Relaxed structures: amorphous SiO2/HfO2 with an oxide layer of 50% Ba and 50% Lu

Each slab has the added oxide between SiO2 below and HfO2 above. Learned potentials melted, quenched and relaxed it. DFT then relaxed only its middle, for up to 12 steps.

A slab (Ba4Hf24Lu4O106Si24), relaxed in r2SCAN:
162
Lattice="10.5 0 0 0 10.5 0 0 0 29" pbc="T T F"
O 8.869 8.301 5.085
O 10.175 5.834 5.206
O 0.759 0.532 5.342
O 6.502 7.397 5.332
O 6.655 10.052 5.335
O 0.396 3.266 5.388
O 6.299 2.237 5.471
O 8.28 4 5.486
O 0.887 8.255 5.646
Si 7.415 8.677 5.729
Si 10.03 7.358 5.772
Si 9.808 4.388 5.88
O 5.803 4.938 5.884
Si 6.811 3.659 6.078
Si 0.844 1.93 6.193
Si 6.358 0.833 6.316
Si 0.954 9.727 6.328
Si 6.037 6.415 6.527
O 2.39 1.992 6.756
O 4.859 0.7 7.032
O 2.43 9.941 6.996
O 7.738 0.859 7.215
O 4.779 7.23 7.169
O 9.678 7.114 7.336
O 10.159 9.803 7.35
O 10.222 1.77 7.392
O 7.6 8.695 7.371
Si 3.263 0.778 7.466
O 9.866 4.404 7.495
O 6.827 3.411 7.674
O 7.197 6.24 7.686
Si 9.21 0.554 7.861
Si 8.287 7.394 8.104
O 2.878 5.903 8.236
O 4.265 3.652 8.493
Si 3.914 7.117 8.512
Si 5.806 3.263 8.902
O 1.561 3.75 8.906
Si 10.418 4.221 9.017
Si 2.972 4.493 8.993
O 3.389 0.915 9.093
O 3.071 8.326 9.159
O 5.854 1.706 9.307
O 9.009 0.423 9.481
O 8.44 7.705 9.627
O 10.47 5.718 9.704
O 4.982 6.572 9.659
Si 4.753 0.747 9.996
O 9.77 3.178 9.982
O 6.105 4.219 10.195
O 5.291 9.707 10.166
O 3.421 4.759 10.573
Si 5.015 5.325 10.73
Si 2.503 8.604 10.691
O 2.049 10.043 11.03
Si 8.71 0.466 11.089
Ba 1.319 2.044 11.106
O 1.456 7.393 11.094
Si 0.275 6.207 11.219
Si 8.28 7.897 11.199
O 7.209 0.993 11.506
O 4.595 1.33 11.526
O 6.681 7.776 11.533
Si 5.374 8.76 11.524
O 8.722 9.384 11.627
O 3.853 8.097 11.668
O 9.333 6.816 11.839
O 9.723 1.166 12.091
O 1.02 5.121 12.129
O 5.103 5.605 12.272
Si 5.898 0.872 12.482
Lu 2.88 6.172 12.674
O 5.599 9.779 12.772
Ba 7.558 3.949 13.407
O 6.051 1.695 13.805
O 1.449 7.118 14.083
Ba 9.197 10.393 14.346
O 3.507 5.301 14.466
O 1.256 9.745 14.844
O 7.136 5.884 15.119
Si 1.03 8.208 15.211
Ba 3.381 0.808 15.288
O 8.618 2.196 15.313
O 10.039 5.122 15.322
O 5.811 3.637 15.559
Lu 1.703 5.391 15.653
Hf 5.058 5.425 15.662
O 9.913 8.071 15.741
O 1.897 3.226 15.806
O 5.034 7.479 15.811
O 5.899 10.365 15.997
Lu 6.67 1.838 16.171
Hf 8.629 6.205 16.283
Lu 10.084 3.226 16.43
O 1.873 7.565 16.495
Hf 5.738 8.715 17.061
O 7.609 7.823 17.246
O 3.84 5.015 17.334
O 8.34 4.493 17.388
O 8.301 10.45 17.391
O 0.778 1.924 17.631
O 4.102 1.995 17.633
O 0.95 4.696 17.633
O 3.871 9.856 17.553
Hf 9.43 8.814 17.799
Hf 2.463 3.167 17.899
O 0.779 9.659 17.895
Hf 2.543 8.483 18.188
O 9.898 6.92 18.269
O 6.855 2.195 18.389
O 4.58 7.571 18.509
Hf 7.76 3.826 19.146
Hf 4.051 0.641 19.154
Hf 7.775 0.595 19.22
Hf 0.594 0.798 19.243
Hf 4.143 5.782 19.24
Hf 0.603 5.717 19.276
O 9.262 1.954 19.422
O 2.263 6.932 19.369
O 2.368 1.821 19.515
O 5.909 10.196 19.549
O 5.935 4.664 19.646
O 2.53 4.464 19.679
O 9.382 9.745 19.691
O 9.509 4.571 19.829
O 2.495 9.829 19.758
O 0.679 0.565 21.383
O 4.183 0.561 21.382
O 7.687 0.564 21.387
O 0.683 5.816 21.395
O 4.185 5.811 21.392
O 7.69 5.813 21.391
O 0.686 3.289 21.591
O 4.182 3.284 21.581
O 7.688 3.287 21.586
O 0.687 8.536 21.583
O 4.188 8.534 21.577
O 7.691 8.536 21.58
Hf 2.436 4.403 21.878
Hf 5.935 4.402 21.872
Hf 9.437 4.405 21.879
Hf 2.437 9.651 21.863
Hf 5.939 9.652 21.866
Hf 9.438 9.655 21.869
Hf 0.684 1.813 22.973
Hf 4.183 1.813 22.968
Hf 7.685 1.816 22.973
Hf 0.688 7.069 22.978
Hf 4.189 7.067 22.973
Hf 7.69 7.067 22.973
O 2.433 0.52 23.334
O 5.934 0.52 23.339
O 9.435 0.523 23.343
O 2.437 5.774 23.349
O 5.94 5.772 23.343
O 2.437 2.962 23.405
O 5.932 2.962 23.396
O 9.434 2.964 23.405
O 9.437 5.775 23.353
O 2.44 8.217 23.396
O 5.939 8.214 23.394
O 9.438 8.219 23.401

A slab (Ba4Hf24Lu4O106Si24), relaxed in r2SCAN:
162
Lattice="10.5 0 0 0 10.5 0 0 0 29" pbc="T T F"
O 4.819 0.511 5.068
O 2.461 5.691 5.232
O 5.513 8.206 5.22
O 1.726 8.403 5.335
O 7.354 10.024 5.336
O 10.147 10.12 5.308
O 2.208 0.648 5.396
O 3.628 3.132 5.422
O 5.112 5.533 5.409
O 7.657 6.452 5.373
O 10.402 6.494 5.602
Si 3.611 1.467 5.745
Si 5.764 9.775 5.664
Si 3.704 4.766 5.835
Si 6.106 6.777 5.812
Si 1.202 9.896 5.815
Si 1.471 6.856 5.87
Si 8.765 9.824 6.153
Si 8.962 6.721 6.344
O 8.879 8.307 6.749
O 8.666 0.412 7.343
O 3.866 1.414 7.345
O 5.441 9.821 7.271
O 6.324 6.992 7.418
O 1.096 9.805 7.419
O 8.414 3.063 7.49
O 3.632 4.993 7.455
O 1.766 6.825 7.479
O 8.94 5.704 7.624
Si 7.987 1.631 8.139
Si 5.03 0.634 8.162
O 6.371 1.542 8.212
Si 3.048 6.274 8.3
Si 8.961 4.293 8.42
O 4.09 7.516 8.498
O 0.04 3.918 8.781
Si 5.618 6.996 8.862
Si 0.693 10.274 8.899
O 0.22 1.308 9.017
O 10.092 9.163 9.417
O 5.688 5.462 9.533
O 4.575 0.458 9.665
O 8.266 1.499 9.717
O 8.232 4.772 9.748
O 2.646 5.798 9.795
Si 0.341 2.723 9.883
O 1.947 10.126 9.941
O 6.378 7.901 9.988
Si 6.824 4.812 10.525
O 1.759 2.728 10.554
O 0.466 6.872 10.73
Si 10.132 8.274 10.754
Lu 3.424 1.578 11.03
O 9.704 2.874 11.14
O 6.824 3.305 11.097
Si 2.069 6.558 11.093
Si 8.107 2.222 11.158
O 8.687 7.922 11.335
O 2.788 8.022 11.305
Si 7.107 7.551 11.392
Si 2.06 9.456 11.435
O 7.04 5.942 11.695
O 0.463 9.178 11.852
O 2.663 0.05 12.406
O 7.995 1.29 12.404
O 3.944 2.976 12.403
O 2.183 5.795 12.482
O 6.547 8.308 12.671
Ba 9.922 5.594 13.18
Ba 10.232 0.862 13.3
Si 4.288 3.321 13.904
O 5.839 3.85 13.858
Si 5.924 8.624 14.12
O 4.523 7.818 14.274
O 5.735 10.221 14.29
Hf 2.979 6.503 14.359
O 1.214 7.461 14.36
O 3.417 4.569 14.596
O 8.452 4.006 14.678
O 3.834 2.181 14.968
Si 6.896 3.746 15.056
O 1.192 1.125 15.405
O 6.997 8.396 15.362
O 0.794 4.887 15.499
O 8.974 0.323 15.595
O 9.215 6.577 15.628
Ba 3.36 10.208 15.557
O 6.775 2.26 15.664
Hf 6.955 0.369 15.792
Lu 2.113 3.13 15.94
O 6.445 4.86 16.185
Hf 0.704 6.988 16.264
O 2.704 6.813 16.374
Lu 9.482 4.413 16.54
Hf 8.358 7.96 16.77
O 10.232 8.746 16.788
Hf 0.035 0.552 16.888
O 5.522 0.134 17.117
O 0.103 2.669 17.114
O 1.71 10.353 17.826
O 7.842 3.402 17.886
O 7.825 9.734 17.855
O 2.733 2.928 17.953
O 10.42 5.994 17.981
Hf 6.539 4.86 18.151
O 7.752 6.527 18.154
O 4.3 8.905 18.904
O 4.886 4.358 19.05
Hf 5.834 10.127 19.007
O 9.693 1.16 19.105
Lu 0.881 2.85 19.142
Ba 3.109 6.477 19.067
Hf 2.73 10.009 19.53
O 4.475 1.006 19.605
Hf 8.366 2.732 19.683
Hf 3.719 2.888 19.7
Hf 9.18 6.114 19.654
O 9.663 8.047 19.686
Hf 8.767 9.744 19.734
O 9.845 4.145 19.764
O 7.216 1.068 20.085
O 2.148 4.321 20.117
O 7.404 4.704 20.085
O 7.037 8.717 20.084
O 1.972 1.352 20.179
O 1.88 8.377 20.161
O 3.226 2.935 21.758
O 8.479 2.936 21.776
O 3.221 6.434 21.757
O 8.474 6.439 21.775
O 3.227 9.948 21.759
O 8.482 9.945 21.776
O 0.696 2.936 21.962
O 5.953 2.938 21.968
O 0.694 6.435 21.959
O 5.948 6.44 21.962
O 0.699 9.937 21.964
O 5.954 9.941 21.967
Hf 1.814 1.188 22.244
Hf 1.81 4.686 22.241
Hf 1.808 8.186 22.24
Hf 7.068 1.189 22.261
Hf 7.064 4.688 22.258
Hf 7.063 8.189 22.259
Hf 4.473 2.937 23.349
Hf 4.472 6.437 23.346
Hf 4.476 9.941 23.347
Hf 9.73 2.933 23.358
Hf 9.728 6.434 23.358
Hf 9.733 9.936 23.359
O 3.182 1.192 23.719
O 8.437 1.188 23.737
O 3.179 4.689 23.715
O 8.432 4.687 23.732
O 3.179 8.19 23.709
O 8.433 8.188 23.732
O 0.38 1.185 23.779
O 5.622 1.188 23.781
O 0.375 4.685 23.776
O 5.619 4.69 23.776
O 0.376 8.182 23.774
O 5.618 8.188 23.777

A slab (Ba4Hf24Lu4O106Si24), relaxed in r2SCAN:
162
Lattice="10.5 0 0 0 10.5 0 0 0 29" pbc="T T F"
O 3.666 2.724 5.144
O 3.032 5.545 5.067
O 1.016 7.548 5.101
O 10.329 9.98 5.292
O 8.821 7.913 5.368
O 4.324 0.111 5.528
O 6.169 8.656 5.492
O 1.853 0.997 5.675
O 6.963 6.157 5.732
Si 2.386 6.914 5.749
O 3.54 8.05 5.729
O 9.912 2.078 5.788
Si 3.625 4.202 5.833
Si 10.304 8.427 5.77
Si 3.38 1.358 5.995
Si 7.364 7.682 6.035
Si 0.332 0.782 6.111
Si 4.714 9.126 6.073
O 7.902 3.769 6.22
O 5.187 4.408 6.201
O 10.488 4.592 6.512
Si 6.7 4.818 6.578
Si 9.413 3.357 6.656
O 2.556 3.998 7.057
O 1.871 6.428 7.233
O 10.494 8.426 7.4
Si 1.29 4.928 7.468
O 3.558 1.579 7.602
O 7.48 7.823 7.635
O 0.295 0.471 7.714
O 4.841 9.188 7.674
O 9.469 2.91 8.216
O 6.757 5.049 8.189
Si 10.331 9.633 8.49
O 4.723 3.605 8.816
O 8.747 9.784 8.792
Si 4.154 2.064 8.982
Si 7.774 8.514 9.049
O 0.962 4.851 9.067
Si 5.039 9.765 9.202
O 5.288 0.929 9.345
Si 6.042 4.322 9.467
O 6.446 9.081 9.744
O 0.545 9.608 9.909
O 2.879 2.026 9.975
O 8.646 7.51 10.02
O 3.837 9.402 10.123
Lu 9.131 2.879 10.224
O 7.046 3.296 10.213
O 5.427 5.404 10.541
Si 1.3 5.019 10.641
O 2.807 5.497 10.992
O 9.046 0.861 11.108
O 0.358 6.343 11.13
O 1.144 3.464 11.217
Si 10.285 10.35 11.206
Si 2.107 2.065 11.388
Si 9.523 7.334 11.372
O 1.057 0.781 11.669
Si 4.304 5.605 11.69
Ba 2.375 8.491 11.689
O 9.95 8.866 11.941
O 9.234 4.07 12.006
Ba 6.728 1.677 12.504
O 8.602 6.637 12.496
O 4.337 7.003 12.471
O 3.154 1.992 12.559
O 4.437 4.491 12.906
O 6.96 4.508 12.983
Si 8.506 5.058 13.011
Si 5.69 4.478 13.995
O 2.086 8.065 14.246
O 8.847 5.215 14.583
Lu 3.837 6.949 14.588
O 5.693 3.01 14.681
Ba 2.796 2.429 14.854
O 5.634 5.737 14.969
O 0.165 10.261 15.029
O 7.995 1.282 15.052
O 2.426 5.267 15.141
O 0.234 2.799 15.35
O 5.03 8.601 15.398
Ba 7.464 7.407 15.722
Hf 1.27 8.893 15.79
O 2.873 10.203 15.906
O 5.236 0.711 16.034
Hf 9.807 1.2 16.076
Lu 9.811 4.477 16.246
Si 4.411 9.841 16.232
Hf 6.664 2.046 16.329
O 10.259 7.499 16.384
Si 2.478 5.482 16.714
O 3.047 7.02 16.94
O 8.685 2.775 17.051
O 6.266 3.782 17.272
O 3.506 4.372 17.324
O 1.087 4.999 17.509
O 8.975 10.077 17.509
O 0.672 1.56 17.718
O 4.472 9.472 17.846
O 8.343 5.227 17.934
O 1.05 9.3 17.997
Hf 9.845 8.221 18.185
O 6.94 1.348 18.414
Lu 2.353 2.733 18.379
O 7.777 7.998 18.534
Hf 5.079 4.226 18.658
O 4.438 2.262 18.761
Hf 3.85 7.66 18.839
O 5.45 6.34 18.931
Hf 8.25 3.012 18.992
Hf 0.608 0.321 19.334
Hf 7.889 10.29 19.295
O 2.271 6.751 19.417
Hf 4.358 0.306 19.536
Hf 7.741 6.192 19.478
O 9.27 1.38 19.617
Hf 0.871 5.421 19.619
O 9.789 6.719 19.571
O 2.43 1.073 19.651
O 9.755 4.033 19.937
O 2.427 4.058 19.947
O 6.669 4.076 19.927
O 3.142 9.185 19.979
O 9.711 9.381 19.99
O 6.077 9.653 19.997
O 0.945 0.117 21.621
O 4.452 0.119 21.616
O 7.955 0.113 21.625
O 0.941 5.365 21.621
O 4.45 5.364 21.617
O 7.947 5.363 21.621
O 0.945 2.84 21.81
O 4.448 2.843 21.81
O 7.946 2.836 21.81
O 0.949 8.092 21.812
O 4.453 8.094 21.801
O 7.955 8.089 21.812
Hf 2.696 3.96 22.103
Hf 6.199 3.961 22.104
Hf 9.694 3.959 22.103
Hf 2.702 9.212 22.099
Hf 6.206 9.212 22.099
Hf 9.702 9.212 22.11
Hf 0.947 1.376 23.202
Hf 4.449 1.377 23.199
Hf 7.948 1.375 23.206
Hf 0.946 6.626 23.201
Hf 4.449 6.629 23.194
Hf 7.948 6.624 23.203
O 2.704 0.088 23.567
O 6.2 0.088 23.569
O 9.702 0.087 23.582
O 2.697 2.528 23.63
O 6.197 2.529 23.634
O 9.696 2.527 23.63
O 2.697 5.34 23.567
O 6.199 5.338 23.573
O 9.696 5.335 23.573
O 2.703 7.779 23.624
O 6.197 7.779 23.625
O 9.699 7.777 23.637

A slab (Ba4Hf24Lu4O106Si24), relaxed in r2SCAN:
162
Lattice="10.5 0 0 0 10.5 0 0 0 29" pbc="T T F"
O 9.397 2.346 5.011
O 0.727 4.237 5.044
O 8.346 4.826 5.018
Si 9.644 3.925 5.412
O 1.41 1.772 5.48
O 10.32 10.194 5.502
O 6.551 6.678 5.624
O 3.377 3.662 5.688
Si 10.37 1.303 5.797
Si 1.814 3.294 5.891
O 2.364 9.515 6.005
Si 7.235 5.285 6.134
O 4.699 8.564 6.23
O 6.019 4.172 6.279
O 4.219 6.012 6.549
Si 0.819 9.331 6.456
Si 5.361 7.169 6.616
Si 4.443 4.417 6.672
O 0.429 7.787 6.785
O 9.6 4.135 6.999
Si 3.451 9.07 7.134
O 9.992 1.498 7.378
O 1.483 3.366 7.489
O 7.773 5.666 7.644
O 2.749 7.837 7.972
O 0.869 9.965 7.956
Si 0.24 4.218 8.118
Si 1.226 7.245 8.133
O 5.928 7.349 8.144
O 4.053 10.207 8.137
O 4.112 3.984 8.197
O 0.948 5.666 8.229
O 6.762 10.095 8.331
O 5.505 1.896 8.455
Si 10.428 0.563 8.632
Si 5.389 0.326 8.732
Si 7.237 6.612 8.992
O 8.25 7.968 8.996
O 9.088 0.05 9.319
Si 7.873 9.464 9.318
Si 4.605 2.99 9.354
O 0.578 7.895 9.478
O 10.191 3.89 9.627
O 0.93 1.076 9.772
O 3.271 2.224 9.939
O 8.288 5.637 9.963
O 5.331 0.262 10.346
O 6.25 6.751 10.448
O 5.541 3.516 10.5
Si 2.254 1.258 10.687
Ba 7.537 2.283 10.745
Si 9.473 4.948 10.721
O 7.434 9.66 10.884
Si 0.31 7.707 11.032
O 0.048 6.077 11.301
O 3.072 10.443 11.352
Si 4.678 10.07 11.636
O 9.614 8.58 11.692
Si 5.938 7.186 11.94
O 4.862 8.471 11.873
O 1.505 1.78 12.006
O 8.995 4.104 12.006
O 1.546 7.987 11.982
Si 8.157 9.049 12.197
O 7.296 7.775 12.709
O 2.227 4.208 12.834
O 5.283 0.344 12.939
O 5.473 6.016 13.007
Lu 1.589 6.131 13.085
Si 1.645 2.801 13.244
O 8.203 10.158 13.357
Ba 2.075 9.833 13.81
O 0.19 2.802 13.963
O 2.927 7.341 14.085
Lu 8.977 4.142 14.212
O 2.582 1.979 14.302
Hf 6.696 0.693 14.376
O 7.64 2.427 14.611
Si 5.68 5.522 14.568
O 0.114 6.017 14.64
O 7.226 5.253 15.006
O 4.904 4.152 15.052
O 5.099 6.729 15.534
Si 3.571 7.336 15.543
O 6.619 9.743 15.724
O 5.306 1.407 15.788
Hf 3.632 2.729 15.917
Ba 8.66 8.209 15.896
O 3.645 8.95 15.878
Lu 0.486 2.13 16.047
O 9.866 0.279 16.329
O 9.8 3.979 16.267
O 2.002 3.805 16.374
Hf 0.739 5.437 16.456
O 2.646 6.47 16.529
Lu 6.719 3.327 16.632
O 2.597 1.004 16.698
Hf 4.978 10.025 16.863
O 4.623 3.107 17.69
O 0.201 6.859 17.716
O 7.858 1.964 17.889
O 5.362 8.492 18.055
Hf 9.247 0.465 18.238
O 0.533 1.796 18.185
O 8.227 9.24 18.195
O 6.9 4.425 18.418
Hf 2.015 0.226 18.492
Ba 4.194 5.72 18.592
O 4.261 0.398 18.681
O 0.297 9.735 18.947
O 2.648 8.904 19.026
O 2.58 3.779 19.43
Hf 4.151 2.365 19.514
O 9.638 4.176 19.538
Hf 0.734 7.756 19.487
Hf 7.852 3.156 19.6
Hf 0.709 3.088 19.739
Hf 7.491 8.204 19.749
Hf 4.574 8.974 19.877
O 2.355 1.355 20.128
O 9.359 1.585 20.109
O 5.996 2.158 20.146
O 5.835 7.098 20.143
O 9.332 7.276 20.141
O 2.249 6.682 20.181
O 6.304 9.741 20.238
O 0.67 2.888 21.78
O 4.176 2.884 21.777
O 7.676 2.885 21.778
O 0.669 8.139 21.792
O 4.175 8.135 21.789
O 7.677 8.137 21.791
O 0.677 0.359 21.978
O 4.178 0.357 21.975
O 7.679 0.357 21.978
O 0.678 5.612 21.985
O 4.178 5.61 21.981
O 7.68 5.611 21.983
Hf 2.428 1.473 22.261
Hf 5.929 1.472 22.261
Hf 9.427 1.475 22.263
Hf 2.428 6.725 22.275
Hf 5.93 6.724 22.274
Hf 9.428 6.728 22.278
Hf 0.678 4.136 23.367
Hf 4.178 4.135 23.363
Hf 7.679 4.134 23.366
Hf 0.677 9.392 23.373
Hf 4.178 9.39 23.37
Hf 7.678 9.39 23.372
O 2.427 2.842 23.731
O 5.928 2.841 23.733
O 9.426 2.842 23.738
O 2.425 8.096 23.745
O 5.927 8.095 23.746
O 2.429 0.037 23.792
O 5.927 0.037 23.793
O 9.428 0.039 23.795
O 2.431 5.282 23.797
O 5.928 5.281 23.796
O 9.43 5.283 23.799
O 9.425 8.096 23.753

A slab (Ba4Hf24Lu4O106Si24), relaxed in r2SCAN:
162
Lattice="10.5 0 0 0 10.5 0 0 0 30" pbc="T T F"
O 9.19 0.723 5.481
O 6.332 1.3 5.46
O 3.861 0.31 5.623
O 1.359 10.039 5.707
O 3.289 8.157 5.887
O 3.444 5.372 6.039
Si 7.74 1.018 6.234
Si 4.929 1.329 6.314
Si 2.856 9.693 6.269
Si 10.483 0.13 6.352
O 4.402 2.863 6.394
Si 3.821 6.833 6.666
O 5.456 6.79 6.683
O 1.947 3.514 7.039
Si 3.469 4.04 6.989
O 7.414 4.981 6.953
O 8.003 7.577 7.049
O 7.447 10.14 7.016
O 0.426 1.409 7.222
O 7.867 2.301 7.221
O 9.841 3.925 7.187
O 9.927 9.384 7.225
Si 6.879 6.454 7.378
Si 0.567 2.962 7.613
Si 8.284 3.799 7.649
Si 8.409 9.022 7.654
O 5.157 0.792 7.847
O 3.045 9.826 7.899
O 3.082 6.84 8.144
O 3.98 4.497 8.494
O 5.314 8.679 8.667
Si 4.472 10.071 8.673
O 6.716 6.516 8.997
O 0.556 2.949 9.231
O 8.104 3.951 9.24
O 8.279 9.181 9.246
Si 3.424 5.801 9.34
Si 5.753 7.529 9.735
O 3.064 2.467 10.061
O 4.138 10.252 10.247
O 5.729 3.339 10.29
O 2.184 5.529 10.301
O 4.495 6.676 10.285
Si 1.431 2.311 10.48
Si 7.231 3.888 10.619
O 9.38 6.911 10.672
Ba 0.661 8.826 10.68
Si 7.731 9.493 10.75
O 6.577 0.106 10.842
O 1.017 0.84 10.867
Si 4.318 2.914 11.003
O 6.794 8.007 10.973
O 7.095 5.41 11.194
Si 8.08 6.666 11.465
Si 5.076 0.145 11.566
O 1.283 3.446 11.684
O 8.941 9.568 11.713
O 7.916 3.082 11.848
Si 2.218 4.765 11.807
O 3.807 4.211 11.861
O 4.671 1.661 11.961
O 4.964 9.703 12.836
O 2.019 5.832 12.942
O 7.982 6.927 13.044
Ba 4.922 6.785 13.306
Si 7.656 3.11 13.5
Ba 9.493 0.41 13.843
O 6.799 1.85 13.89
O 7.105 4.604 13.895
O 9.124 3.018 14.255
Si 7.965 5.939 14.363
O 9.507 5.541 14.664
Lu 5.795 0.166 14.792
O 7.583 9.737 14.833
Lu 1.56 6.173 15.131
O 3.505 7.016 15.084
O 0.567 8.023 15.222
O 0.961 0.203 15.298
O 0.944 3.969 15.291
Si 9.857 4.05 15.341
O 7.143 6.673 15.485
Si 0.711 9.343 16.154
O 5.066 1.177 16.483
Ba 2.34 1.979 16.473
Lu 7.67 8.472 16.468
O 5.568 9.077 16.641
O 9.155 4.051 16.771
O 9.703 9.492 16.893
Lu 3.756 7.678 17.052
O 2.076 9.24 17.099
O 2.18 5.901 17.242
Hf 5.361 0.112 18.119
O 7.431 0.514 18.516
O 4.739 6.445 18.524
O 3.479 1.026 18.558
O 0.6 3.36 18.633
O 7.789 8.45 18.62
O 0.502 0.703 18.688
O 7.266 3.32 18.788
Hf 9.125 4.362 18.787
O 3.89 3.799 18.855
Hf 2.037 4.82 18.917
O 4.001 9.007 18.869
O 0.489 8.698 19.037
Hf 9.258 9.908 18.963
O 7.689 5.779 19.182
Hf 2.147 9.997 19.185
Hf 5.783 4.789 19.305
O 0.003 5.777 19.358
O 5.506 1 20.075
Hf 7.343 1.876 20.192
O 2.427 6.282 20.212
Hf 0.449 2.051 20.276
Hf 3.82 2.203 20.272
Hf 4.167 7.479 20.306
Hf 7.362 7.46 20.32
O 9.154 0.839 20.442
Hf 0.624 7.348 20.4
O 9.228 3.4 20.626
O 2.163 0.925 20.673
O 5.652 3.403 20.808
O 2.113 3.48 20.757
O 5.698 6.118 20.79
O 9.188 8.419 20.777
O 2.297 8.679 20.817
O 5.806 8.672 20.783
O 0.462 2.239 22.437
O 3.958 2.24 22.439
O 7.46 2.239 22.438
O 0.462 7.49 22.441
O 3.959 7.489 22.442
O 7.457 7.491 22.442
O 0.459 4.761 22.63
O 3.96 4.762 22.634
O 7.46 4.762 22.632
O 0.459 10.011 22.632
O 3.962 10.014 22.631
O 7.458 10.011 22.635
Hf 2.209 3.643 22.922
Hf 5.709 3.644 22.922
Hf 9.209 3.643 22.922
Hf 2.21 8.894 22.925
Hf 5.708 8.892 22.928
Hf 9.209 8.893 22.926
Hf 0.46 0.978 24.018
Hf 3.961 0.978 24.02
Hf 7.46 0.977 24.021
Hf 0.46 6.227 24.02
Hf 3.959 6.227 24.023
Hf 7.46 6.227 24.021
O 2.208 2.267 24.395
O 5.71 2.262 24.39
O 9.209 2.263 24.391
O 2.207 5.076 24.449
O 9.21 5.074 24.449
O 2.209 7.518 24.398
O 5.707 7.513 24.397
O 9.21 7.514 24.395
O 2.211 10.328 24.448
O 5.71 5.072 24.451
O 5.709 10.321 24.456
O 9.21 10.324 24.453

A slab (Ba4Hf24Lu4O106Si24), relaxed in r2SCAN:
162
Lattice="10.5 0 0 0 10.5 0 0 0 29" pbc="T T F"
O 3.067 4.83 5.051
O 4.667 7.1 5.119
O 5.625 4.54 5.171
O 2.52 8.545 5.246
O 5.421 1.825 5.432
O 1.335 2.779 5.46
O 0.708 10.421 5.503
Si 4.436 5.567 5.565
O 0.04 7.7 5.581
O 4.965 9.688 5.564
O 9.241 5.176 5.691
O 7.597 3.036 5.93
Si 4.02 8.399 5.855
O 3.071 0.876 5.952
Si 5.995 3.208 6.036
Si 1.106 8.886 5.963
Si 1.522 1.25 6.066
Si 2.011 4.146 6.093
Si 4.64 0.647 6.197
Si 10.241 6.297 6.359
O 1.077 5.396 6.547
Si 8.636 4.002 6.661
O 4.352 5.691 7.186
O 9.753 3.099 7.402
O 2.792 3.655 7.446
O 3.855 8.33 7.485
O 1.115 1.322 7.611
O 5.402 3.393 7.56
O 1.316 8.785 7.59
O 5.012 0.699 7.782
O 7.817 4.798 7.817
O 9.558 6.74 7.778
Si 4.153 4.334 8.045
Si 10.461 2.067 8.419
Si 2.661 8.774 8.507
Si 8.626 5.834 8.747
O 9.404 1.054 9.067
Si 4.162 0.828 9.224
O 7.459 6.863 9.274
O 3.018 10.149 9.257
O 4.253 5.029 9.497
O 2.578 7.409 9.463
O 3.409 2.269 9.605
O 0.7 2.717 9.669
O 1.931 4.768 10.044
O 9.34 5.292 10.102
Si 3.012 5.968 10.098
Si 2.113 3.133 10.323
O 5.2 0.523 10.438
O 7.719 10.438 10.516
Si 9.176 0.646 10.643
Si 6.954 7.14 10.766
O 6.094 8.489 10.937
Si 6.321 10.088 11.224
O 10.277 10.124 11.231
O 6.062 5.894 11.307
O 9.064 1.934 11.621
O 3.445 6.295 11.612
Si 9.253 5.751 11.685
O 8.274 7.079 11.758
O 2.009 2.865 11.88
O 0.269 6.163 12.198
Ba 6.715 2.719 12.297
Si 4.831 5.976 12.372
O 8.778 4.535 12.605
Lu 0.095 3.101 12.781
O 6.353 10.459 12.774
O 4.747 4.452 12.963
Lu 0.556 9.864 13.088
O 1.941 8.153 13.257
Si 0.702 7.085 13.461
O 5.064 7.101 13.478
O 0.261 1.28 13.906
O 9.952 8.103 13.856
Ba 7.069 8.465 14.418
Si 4.591 4.056 14.58
O 0.256 3.848 14.703
O 3.621 2.834 14.93
O 1.036 6.427 14.902
O 6.113 3.763 15.04
Lu 3.436 7.34 14.964
O 3.699 5.295 15.203
Si 0.104 1.142 15.538
O 0.171 9.973 15.528
Ba 8.547 4.456 15.841
Lu 1.976 3.998 15.912
O 9.152 1.661 16.074
O 5.168 7.74 16.146
Hf 0.159 8.042 16.068
O 1.3 1.871 16.342
O 8.798 7.262 16.422
O 2.123 7.992 16.613
Ba 5.19 1.957 17.13
O 2.984 3.315 17.794
O 0.711 5.55 17.849
O 7.27 0.339 17.893
Hf 5.281 6.977 17.942
O 6.999 5.74 17.975
O 3.582 5.819 18.022
O 3.242 0.564 18.081
Hf 8.841 1.581 18.114
O 0.073 0.387 18.156
O 10.495 8.072 18.158
O 7.652 3.173 18.303
Hf 1.686 1.837 18.441
O 10.318 2.992 18.509
Hf 2.049 7.172 18.478
Hf 8.546 7.172 18.476
O 6.78 8.207 18.602
O 3.979 8.238 18.786
O 5.223 3.321 19.474
Hf 3.549 4.399 19.538
Hf 6.838 4.476 19.601
Hf 0.297 4.585 19.58
Hf 7.127 9.905 19.635
Hf 0.061 9.63 19.686
Hf 3.46 9.93 19.657
O 8.882 5.631 19.896
O 1.786 8.619 19.873
O 8.803 8.596 19.924
O 1.861 3.303 19.993
O 5.319 0.227 20.091
O 8.773 0.687 20.079
O 5.315 5.849 20.06
O 1.885 5.879 20.135
O 1.724 0.61 20.166
O 0.064 4.66 21.767
O 3.561 4.658 21.768
O 7.061 4.659 21.766
O 0.063 9.91 21.765
O 3.562 9.908 21.766
O 7.063 9.909 21.763
O 0.064 1.937 21.959
O 3.564 1.936 21.96
O 7.063 1.935 21.959
O 0.064 7.186 21.96
O 3.563 7.184 21.963
O 7.064 7.185 21.959
Hf 1.813 0.823 22.25
Hf 5.312 0.823 22.249
Hf 8.813 0.823 22.248
Hf 1.812 6.072 22.252
Hf 5.313 6.072 22.251
Hf 8.814 6.072 22.25
Hf 0.064 3.408 23.349
Hf 7.063 3.408 23.35
Hf 0.064 8.659 23.35
Hf 7.064 8.658 23.347
Hf 3.563 3.407 23.351
Hf 3.564 8.658 23.35
O 1.81 4.703 23.726
O 5.313 4.704 23.726
O 8.813 4.701 23.723
O 1.811 9.953 23.724
O 5.314 9.954 23.723
O 8.811 9.952 23.721
O 1.814 2.261 23.774
O 5.313 2.262 23.774
O 8.813 2.261 23.773
O 1.813 7.511 23.776
O 5.315 7.513 23.773
O 8.813 7.511 23.775
